Relaxed structures: P63/mmc Ta2GaC(0001) on P-3m1 Ag2BaS2(10-11)

13 cells of Ta2GaC(0001) on 3 of Ag2BaS2(10-11), with [4-510] along [2-1-1-3]; the film is strained by +3.0% and −4.5% in the plane and +0.7% along its normal. The learned potential PET-MAD placed the film on the substrate, for up to three pairs of terminations. DFT then relaxed up to 6 Å on each side of the interface, with the rest of the substrate held and the rest of the film rigid, and the same atoms of each slab alone.

The interface (42 Ag, 21 Ba, 26 C, 26 Ga, 42 S and 52 Ta atoms), relaxed in r2SCAN+rVV10:
209
Lattice="2.1763 8.1296 0 -13.0578 0 0 0 0 50.4" pbc="T T F"
S -10.883 3.649 7.391
S -6.53 3.649 7.391
S -2.177 3.649 7.391
Ag -8.706 2.37 7.579
Ag -4.354 2.37 7.579
Ag -0.001 2.37 7.579
Ba -8.707 5.799 7.653
Ba -4.354 5.799 7.653
Ba -0.001 5.799 7.653
S -10.884 7.981 8.02
S -6.531 7.981 8.02
S -2.179 7.981 8.02
Ag -10.883 1.087 8.904
Ag -6.53 1.087 8.904
Ag -2.177 1.087 8.904
Ag -10.882 3.968 9.993
Ag -6.529 3.968 9.993
Ag -2.177 3.968 9.993
S -8.706 5.306 10.774
S -4.353 5.306 10.774
S -0.001 5.306 10.774
Ba -10.884 7.499 11.102
Ba -6.531 7.499 11.102
Ba -2.179 7.499 11.102
S -10.882 1.629 11.405
S -6.53 1.629 11.405
S -2.177 1.629 11.405
Ag -8.705 2.958 12.072
Ag -4.353 2.958 12.072
Ag 0 2.958 12.072
Ag -8.705 5.7 13.474
Ag -4.353 5.7 13.474
Ag 0 5.7 13.474
S -10.882 7.052 14.184
S -6.529 7.052 14.184
S -2.176 7.052 14.184
Ba -10.882 1.138 14.443
Ba -6.529 1.138 14.443
Ba -2.176 1.138 14.443
S -8.705 3.354 14.701
S -4.353 3.354 14.701
S 0 3.354 14.701
Ag -10.882 4.706 15.412
Ag -6.529 4.706 15.412
Ag -2.176 4.706 15.412
Ag -10.882 7.448 16.813
Ag -6.529 7.448 16.813
Ag -2.176 7.448 16.813
S -10.882 0.67 17.524
S -6.529 0.67 17.524
S -2.176 0.67 17.524
Ba -8.705 2.886 17.783
Ba -4.353 2.886 17.783
Ba 0 2.886 17.783
S -10.882 5.102 18.041
S -6.529 5.102 18.041
S -2.176 5.102 18.041
Ag -8.705 6.454 18.752
Ag -4.353 6.454 18.752
Ag 0 6.454 18.752
Ag -10.882 1.067 20.153
Ag -6.529 1.067 20.153
Ag -2.176 1.067 20.153
S -8.705 2.418 20.864
S -4.353 2.418 20.864
S 0 2.418 20.864
Ba -10.882 4.634 21.122
Ba -6.529 4.634 21.122
Ba -2.176 4.634 21.122
S -8.705 6.85 21.381
S -4.353 6.85 21.381
S 0 6.85 21.381
Ag -8.705 0.072 22.092
Ag -4.353 0.072 22.092
Ag 0 0.072 22.092
Ag -8.705 2.814 23.493
Ag -4.353 2.814 23.493
Ag 0 2.814 23.493
S -10.902 4.102 24.216
S -6.518 4.097 24.175
S -2.164 4.112 24.213
Ba -0.01 6.368 24.448
Ba -8.678 6.319 24.454
Ba -4.357 6.361 24.5
S -8.685 0.422 24.841
S -4.361 0.427 24.857
S 0.002 0.414 24.919
Ag -10.868 1.652 24.97
Ag -2.187 1.671 24.977
Ag -6.527 1.725 25.594
Ag -6.356 4.169 26.835
Ag -10.907 4.595 26.774
Ag -2.165 4.625 26.76
S -8.747 5.726 27.344
S -0.032 5.8 27.383
S -4.249 5.763 27.483
Ba -6.525 7.789 28.06
Ba -10.921 7.872 28.175
Ba -2.229 8.087 28.243
Ag -4.832 3.97 29.239
Ag -7.593 4.851 29.333
Ag 0.587 4.449 29.351
S -10.812 1.281 29.649
S -7.163 1.625 29.726
S -2.021 2.223 29.674
Ta -9.022 1.47 31.489
Ta -3.797 2.103 31.522
Ta -11.666 2.718 31.511
Ta -6.507 3.328 31.489
Ta -1.341 3.962 31.503
Ta -9.352 7.76 31.519
Ta -6.34 0.184 31.551
Ta -1.181 0.789 31.571
Ta -9.222 4.645 31.586
Ta -3.981 5.286 31.551
Ta 1.214 5.896 31.593
Ta -6.686 6.451 31.616
Ta -1.511 7.065 31.622
C -5.589 1.851 32.737
C -0.391 2.485 32.716
C -8.267 3.114 32.731
C -3.069 3.742 32.74
C -8.09 0.007 32.767
C -2.904 0.62 32.778
C -10.775 1.235 32.779
C -10.949 4.364 32.779
C -5.727 4.99 32.762
C -0.543 5.607 32.783
C -8.432 6.252 32.787
C -3.224 6.867 32.834
C 1.985 7.507 32.826
Ta -4.652 0.398 34.022
Ta -12.525 1.021 34.021
Ta -7.325 1.641 34.015
Ta -2.131 2.269 34.016
Ta -9.999 2.889 34.007
Ta -4.818 3.501 33.987
Ta 0.368 4.131 34.003
Ta -7.486 4.74 34.008
Ta -2.296 5.358 34.025
Ta -10.164 6.008 34.049
Ta -4.975 6.642 34.037
Ta 0.213 7.27 34.042
Ta -7.656 7.903 34.018
Ga -6.394 0.123 36.185
Ga -1.205 0.748 36.185
Ga -9.073 1.374 36.185
Ga -3.883 1.999 36.185
Ga -11.752 2.624 36.185
Ga -6.562 3.25 36.185
Ga -1.372 3.875 36.185
Ga -9.24 4.5 36.185
Ga -4.051 5.126 36.185
Ga 1.139 5.751 36.185
Ga -6.729 6.377 36.185
Ga -1.54 7.002 36.185
Ga -9.408 7.627 36.185
Ta -4.634 0.393 38.341
Ta -12.502 1.019 38.341
Ta -7.312 1.644 38.341
Ta -2.123 2.269 38.341
Ta -9.991 2.895 38.341
Ta -4.801 3.52 38.341
Ta 0.388 4.145 38.341
Ta -7.48 4.771 38.341
Ta -2.29 5.396 38.341
Ta -10.158 6.021 38.341
Ta -4.969 6.647 38.341
Ta 0.221 7.272 38.341
Ta -7.647 7.897 38.341
C -2.899 0.617 39.605
C -10.767 1.242 39.605
C -5.578 1.867 39.605
C -0.388 2.493 39.605
C -8.256 3.118 39.605
C -3.067 3.743 39.605
C -10.935 4.369 39.605
C -5.745 4.994 39.605
C -0.555 5.619 39.605
C -8.424 6.245 39.605
C -3.234 6.87 39.605
C 1.956 7.495 39.605
C -5.913 8.121 39.605
Ta -6.35 0.218 40.856
Ta -1.161 0.843 40.856
Ta -9.029 1.469 40.856
Ta -3.839 2.094 40.856
Ta -11.707 2.719 40.856
Ta -6.518 3.345 40.856
Ta -1.328 3.97 40.856
Ta -9.196 4.595 40.856
Ta -4.006 5.221 40.856
Ta 1.183 5.846 40.856
Ta -6.685 6.471 40.856
Ta -1.495 7.097 40.856
Ta -9.364 7.722 40.856
Ga -4.618 0.443 43.002
Ga -12.486 1.068 43.002
Ga -7.297 1.694 43.002
Ga -2.107 2.319 43.002
Ga -9.975 2.945 43.002
Ga -4.786 3.57 43.002
Ga 0.404 4.195 43.002
Ga -7.464 4.821 43.002
Ga -2.275 5.446 43.002
Ga -10.143 6.071 43.002
Ga -4.953 6.697 43.002
Ga 0.237 7.322 43.002
Ga -7.632 7.947 43.002

The strained slab of P63/mmc Ta2GaC(0001) alone (26 C, 26 Ga and 52 Ta atoms), relaxed in r2SCAN+rVV10:
104
Lattice="2.1763 8.1296 0 -13.0578 0 0 0 0 25.6" pbc="T T F"
Ta -6.333 0.184 7.117
Ta -1.143 0.809 7.117
Ta -9.011 1.434 7.117
Ta -3.822 2.06 7.117
Ta -11.69 2.685 7.117
Ta -6.5 3.31 7.117
Ta -1.311 3.936 7.117
Ta -9.179 4.561 7.117
Ta -3.989 5.186 7.117
Ta 1.2 5.812 7.117
Ta -6.668 6.437 7.117
Ta -1.478 7.063 7.117
Ta -9.346 7.688 7.117
C -2.892 0.576 8.309
C -10.76 1.202 8.309
C -5.571 1.827 8.309
C -0.381 2.452 8.309
C -8.249 3.078 8.309
C -3.059 3.703 8.309
C -10.928 4.329 8.309
C -5.738 4.954 8.309
C -0.548 5.579 8.309
C -8.416 6.205 8.309
C -3.227 6.83 8.309
C 1.963 7.455 8.309
C -5.905 8.081 8.309
Ta -4.64 0.346 9.564
Ta -12.508 0.972 9.564
Ta -7.318 1.597 9.564
Ta -2.128 2.222 9.564
Ta -9.997 2.848 9.564
Ta -4.807 3.473 9.564
Ta 0.383 4.098 9.564
Ta -7.486 4.724 9.564
Ta -2.296 5.349 9.564
Ta -10.164 5.974 9.564
Ta -4.974 6.6 9.564
Ta 0.215 7.225 9.564
Ta -7.653 7.851 9.564
Ga -6.386 0.087 11.733
Ga -1.197 0.713 11.733
Ga -9.065 1.338 11.733
Ga -3.875 1.963 11.733
Ga -11.743 2.589 11.733
Ga -6.554 3.214 11.733
Ga -1.364 3.84 11.733
Ga -9.232 4.465 11.733
Ga -4.043 5.09 11.733
Ga 1.147 5.716 11.733
Ga -6.721 6.341 11.733
Ga -1.532 6.966 11.733
Ga -9.4 7.592 11.733
Ta -4.626 0.358 13.889
Ta -12.494 0.983 13.889
Ta -7.304 1.608 13.889
Ta -2.115 2.234 13.889
Ta -9.983 2.859 13.889
Ta -4.793 3.484 13.889
Ta 0.396 4.11 13.889
Ta -7.472 4.735 13.889
Ta -2.282 5.36 13.889
Ta -10.15 5.986 13.889
Ta -4.961 6.611 13.889
Ta 0.229 7.237 13.889
Ta -7.639 7.862 13.889
C -2.891 0.581 15.153
C -10.759 1.206 15.153
C -5.57 1.832 15.153
C -0.38 2.457 15.153
C -8.248 3.082 15.153
C -3.059 3.708 15.153
C -10.927 4.333 15.153
C -5.737 4.958 15.153
C -0.547 5.584 15.153
C -8.416 6.209 15.153
C -3.226 6.835 15.153
C 1.964 7.46 15.153
C -5.905 8.085 15.153
Ta -6.342 0.182 16.404
Ta -1.153 0.808 16.404
Ta -9.021 1.433 16.404
Ta -3.831 2.058 16.404
Ta -11.699 2.684 16.404
Ta -6.51 3.309 16.404
Ta -1.32 3.934 16.404
Ta -9.188 4.56 16.404
Ta -3.998 5.185 16.404
Ta 1.191 5.81 16.404
Ta -6.677 6.436 16.404
Ta -1.487 7.061 16.404
Ta -9.355 7.686 16.404
Ga -4.61 0.407 18.55
Ga -12.479 1.033 18.55
Ga -7.289 1.658 18.55
Ga -2.099 2.284 18.55
Ga -9.967 2.909 18.55
Ga -4.778 3.534 18.55
Ga 0.412 4.16 18.55
Ga -7.456 4.785 18.55
Ga -2.267 5.41 18.55
Ga -10.135 6.036 18.55
Ga -4.945 6.661 18.55
Ga 0.245 7.286 18.55
Ga -7.624 7.912 18.55

The interface (42 Ag, 21 Ba, 26 C, 26 Ga, 42 S and 52 Ta atoms), relaxed in r2SCAN+rVV10:
209
Lattice="2.1763 8.1296 0 -13.0578 0 0 0 0 50.4" pbc="T T F"
S -10.883 3.649 7.486
S -6.53 3.649 7.486
S -2.177 3.649 7.486
Ag -8.706 2.37 7.673
Ag -4.354 2.37 7.673
Ag -0.001 2.37 7.673
Ba -8.707 5.799 7.748
Ba -4.354 5.799 7.748
Ba -0.001 5.799 7.748
S -10.884 7.981 8.115
S -6.531 7.981 8.115
S -2.179 7.981 8.115
Ag -10.883 1.087 8.999
Ag -6.53 1.087 8.999
Ag -2.177 1.087 8.999
Ag -10.882 3.968 10.087
Ag -6.529 3.968 10.087
Ag -2.177 3.968 10.087
S -8.706 5.306 10.869
S -4.353 5.306 10.869
S -0.001 5.306 10.869
Ba -10.884 7.499 11.197
Ba -6.531 7.499 11.197
Ba -2.179 7.499 11.197
S -10.882 1.629 11.5
S -6.53 1.629 11.5
S -2.177 1.629 11.5
Ag -8.705 2.958 12.167
Ag -4.353 2.958 12.167
Ag 0 2.958 12.167
Ag -8.705 5.7 13.568
Ag -4.353 5.7 13.568
Ag 0 5.7 13.568
S -10.882 7.052 14.279
S -6.529 7.052 14.279
S -2.176 7.052 14.279
Ba -10.882 1.138 14.538
Ba -6.529 1.138 14.538
Ba -2.176 1.138 14.538
S -8.705 3.354 14.796
S -4.353 3.354 14.796
S 0 3.354 14.796
Ag -10.882 4.706 15.507
Ag -6.529 4.706 15.507
Ag -2.176 4.706 15.507
Ag -10.882 7.448 16.908
Ag -6.529 7.448 16.908
Ag -2.176 7.448 16.908
S -10.882 0.67 17.619
S -6.529 0.67 17.619
S -2.176 0.67 17.619
Ba -8.705 2.886 17.877
Ba -4.353 2.886 17.877
Ba 0 2.886 17.877
S -10.882 5.102 18.136
S -6.529 5.102 18.136
S -2.176 5.102 18.136
Ag -8.705 6.454 18.847
Ag -4.353 6.454 18.847
Ag 0 6.454 18.847
Ag -10.882 1.067 20.248
Ag -6.529 1.067 20.248
Ag -2.176 1.067 20.248
S -8.705 2.418 20.958
S -4.353 2.418 20.958
S 0 2.418 20.958
Ba -10.882 4.634 21.217
Ba -6.529 4.634 21.217
Ba -2.176 4.634 21.217
S -8.705 6.85 21.476
S -4.353 6.85 21.476
S 0 6.85 21.476
Ag -8.705 0.072 22.186
Ag -4.353 0.072 22.186
Ag 0 0.072 22.186
Ag -8.705 2.814 23.588
Ag -4.353 2.814 23.588
Ag 0 2.814 23.588
S -10.871 4.114 24.282
S -6.522 4.095 24.266
S -2.172 4.106 24.395
Ba 0.053 6.321 24.546
Ba -8.687 6.297 24.639
Ba -4.401 6.28 24.586
S -8.732 0.41 24.868
S -4.35 0.371 24.874
S 0.058 0.438 24.94
Ag -6.539 1.625 24.926
Ag -2.154 1.629 25.041
Ag -10.883 1.888 25.713
Ag -2.23 4.543 26.977
Ag -10.947 4.609 27.055
S 0.034 6.026 27.51
S -4.338 5.91 27.586
S -8.591 5.914 27.67
Ba -8.677 0.123 28.007
Ba -4.267 0.088 27.992
Ba -12.942 0.043 28.202
S -10.767 2.362 28.245
S -2.07 2.242 28.833
Ag -6.334 4.698 28.871
S -6.485 1.935 29.18
Ag -0.459 4.271 29.222
Ag -9.191 4.227 29.443
Ag -3.648 5.227 29.856
Ga -2.325 1.646 31.044
Ga -4.68 3.361 31.328
Ga -7.067 4.704 31.348
Ga 0.624 7.125 31.308
Ga -7.434 7.81 31.339
Ga -2.254 7.953 31.311
Ga -12.065 0.926 31.394
Ga -6.994 1.592 31.364
Ga -9.757 2.758 31.417
Ga 0.7 3.905 31.436
Ga -1.603 5.278 31.405
Ga -10.011 5.879 31.359
Ga -4.931 6.886 31.387
Ta -0.865 0.691 33.508
Ta -8.745 1.309 33.535
Ta -3.55 1.926 33.461
Ta -3.714 5.07 33.479
Ta -6.049 0.062 33.573
Ta -11.409 2.562 33.594
Ta -6.235 3.185 33.556
Ta -1.032 3.79 33.623
Ta -8.896 4.449 33.606
Ta 1.474 5.685 33.601
Ta -6.416 6.317 33.596
Ta -1.171 6.917 33.617
Ta -9.062 7.55 33.59
C -2.614 0.463 34.777
C -10.477 1.064 34.821
C -5.288 1.699 34.781
C -0.109 2.3 34.818
C -7.98 2.936 34.802
C -2.814 3.565 34.759
C -10.649 4.19 34.828
C -5.447 4.823 34.785
C -0.276 5.419 34.837
C -8.143 6.071 34.841
C -2.96 6.681 34.787
C -10.83 7.338 34.805
C -5.629 7.956 34.806
Ta -4.361 0.219 36.047
Ta -7.043 1.463 36.049
Ta -1.872 2.077 36.034
Ta -4.527 3.332 36.03
Ta -2.041 5.207 36.047
Ta -12.241 0.833 36.055
Ta -9.716 2.705 36.071
Ta 0.66 3.953 36.078
Ta -7.2 4.584 36.058
Ta -9.895 5.848 36.068
Ta -4.695 6.463 36.052
Ta 0.488 7.095 36.07
Ta -7.374 7.716 36.074
Ga -0.92 0.574 38.22
Ga -8.788 1.2 38.22
Ga -3.598 1.825 38.22
Ga -11.467 2.45 38.22
Ga -6.277 3.076 38.22
Ga -1.087 3.701 38.22
Ga -8.955 4.326 38.22
Ga -3.766 4.952 38.22
Ga 1.424 5.577 38.22
Ga -6.444 6.202 38.22
Ga -1.255 6.828 38.22
Ga -9.123 7.453 38.22
Ga -3.933 8.078 38.22
Ta -4.356 0.22 40.359
Ta -12.224 0.845 40.359
Ta -7.034 1.47 40.359
Ta -1.844 2.096 40.359
Ta -9.713 2.721 40.359
Ta -4.523 3.346 40.359
Ta 0.667 3.972 40.359
Ta -7.202 4.597 40.359
Ta -2.012 5.223 40.359
Ta -9.88 5.848 40.359
Ta -4.69 6.473 40.359
Ta 0.499 7.099 40.359
Ta -7.369 7.724 40.359
C -2.616 0.445 41.62
C -10.484 1.071 41.62
C -5.295 1.696 41.62
C -0.105 2.321 41.62
C -7.973 2.947 41.62
C -2.784 3.572 41.62
C -10.652 4.197 41.62
C -5.462 4.823 41.62
C -0.272 5.448 41.62
C -8.14 6.074 41.62
C -2.951 6.699 41.62
C -10.819 7.324 41.62
C -5.629 7.949 41.62
Ta -6.075 0.032 42.903
Ta -0.886 0.657 42.903
Ta -8.754 1.282 42.903
Ta -3.564 1.908 42.903
Ta -11.432 2.533 42.903
Ta -6.243 3.159 42.903
Ta -1.053 3.784 42.903
Ta -8.921 4.409 42.903
Ta -3.732 5.035 42.903
Ta 1.458 5.66 42.903
Ta -6.41 6.285 42.903
Ta -1.221 6.911 42.903
Ta -9.089 7.536 42.903

The strained slab of P63/mmc Ta2GaC(0001) alone (26 C, 26 Ga and 52 Ta atoms), relaxed in r2SCAN+rVV10:
104
Lattice="2.1763 8.1296 0 -13.0578 0 0 0 0 25.6" pbc="T T F"
Ga -4.306 0.281 6.983
Ga -12.174 0.906 6.983
Ga -6.984 1.532 6.983
Ga -1.794 2.157 6.983
Ga -9.663 2.782 6.983
Ga -4.473 3.408 6.983
Ga 0.717 4.033 6.983
Ga -7.151 4.658 6.983
Ga -1.962 5.284 6.983
Ga -9.83 5.909 6.983
Ga -4.64 6.534 6.983
Ga 0.549 7.16 6.983
Ga -7.319 7.785 6.983
Ta -6.027 0.04 9.219
Ta -0.838 0.665 9.219
Ta -8.706 1.291 9.219
Ta -3.516 1.916 9.219
Ta -11.384 2.542 9.219
Ta -6.195 3.167 9.219
Ta -1.005 3.792 9.219
Ta -8.873 4.418 9.219
Ta -3.684 5.043 9.219
Ta 1.506 5.668 9.219
Ta -6.362 6.294 9.219
Ta -1.173 6.919 9.219
Ta -9.041 7.544 9.219
C -2.594 0.422 10.456
C -10.462 1.047 10.456
C -5.273 1.673 10.456
C -0.083 2.298 10.456
C -7.951 2.923 10.456
C -2.762 3.549 10.456
C -10.63 4.174 10.456
C -5.44 4.799 10.456
C -0.25 5.425 10.456
C -8.119 6.05 10.456
C -2.929 6.675 10.456
C -10.797 7.301 10.456
C -5.608 7.926 10.456
Ta -4.344 0.19 11.709
Ta -12.212 0.815 11.709
Ta -7.022 1.441 11.709
Ta -1.833 2.066 11.709
Ta -9.701 2.691 11.709
Ta -4.511 3.317 11.709
Ta 0.679 3.942 11.709
Ta -7.19 4.567 11.709
Ta -2 5.193 11.709
Ta -9.868 5.818 11.709
Ta -4.679 6.443 11.709
Ta 0.511 7.069 11.709
Ta -7.357 7.694 11.709
Ga -0.898 0.556 13.869
Ga -8.766 1.182 13.869
Ga -3.576 1.807 13.869
Ga -11.444 2.432 13.869
Ga -6.255 3.058 13.869
Ga -1.065 3.683 13.869
Ga -8.933 4.308 13.869
Ga -3.744 4.934 13.869
Ga 1.446 5.559 13.869
Ga -6.422 6.184 13.869
Ga -1.233 6.81 13.869
Ga -9.101 7.435 13.869
Ga -3.911 8.06 13.869
Ta -4.333 0.202 16.008
Ta -12.202 0.827 16.008
Ta -7.012 1.452 16.008
Ta -1.822 2.078 16.008
Ta -9.691 2.703 16.008
Ta -4.501 3.329 16.008
Ta 0.689 3.954 16.008
Ta -7.179 4.579 16.008
Ta -1.99 5.205 16.008
Ta -9.858 5.83 16.008
Ta -4.668 6.455 16.008
Ta 0.521 7.081 16.008
Ta -7.347 7.706 16.008
C -2.594 0.427 17.268
C -10.462 1.053 17.268
C -5.272 1.678 17.268
C -0.083 2.304 17.268
C -7.951 2.929 17.268
C -2.761 3.554 17.268
C -10.63 4.179 17.268
C -5.44 4.805 17.268
C -0.25 5.43 17.268
C -8.118 6.056 17.268
C -2.929 6.681 17.268
C -10.797 7.306 17.268
C -5.607 7.932 17.268
Ta -6.053 0.014 18.551
Ta -0.864 0.639 18.551
Ta -8.732 1.265 18.551
Ta -3.542 1.89 18.551
Ta -11.41 2.515 18.551
Ta -6.221 3.141 18.551
Ta -1.031 3.766 18.551
Ta -8.899 4.391 18.551
Ta -3.709 5.017 18.551
Ta 1.48 5.642 18.551
Ta -6.388 6.268 18.551
Ta -1.198 6.893 18.551
Ta -9.067 7.518 18.551
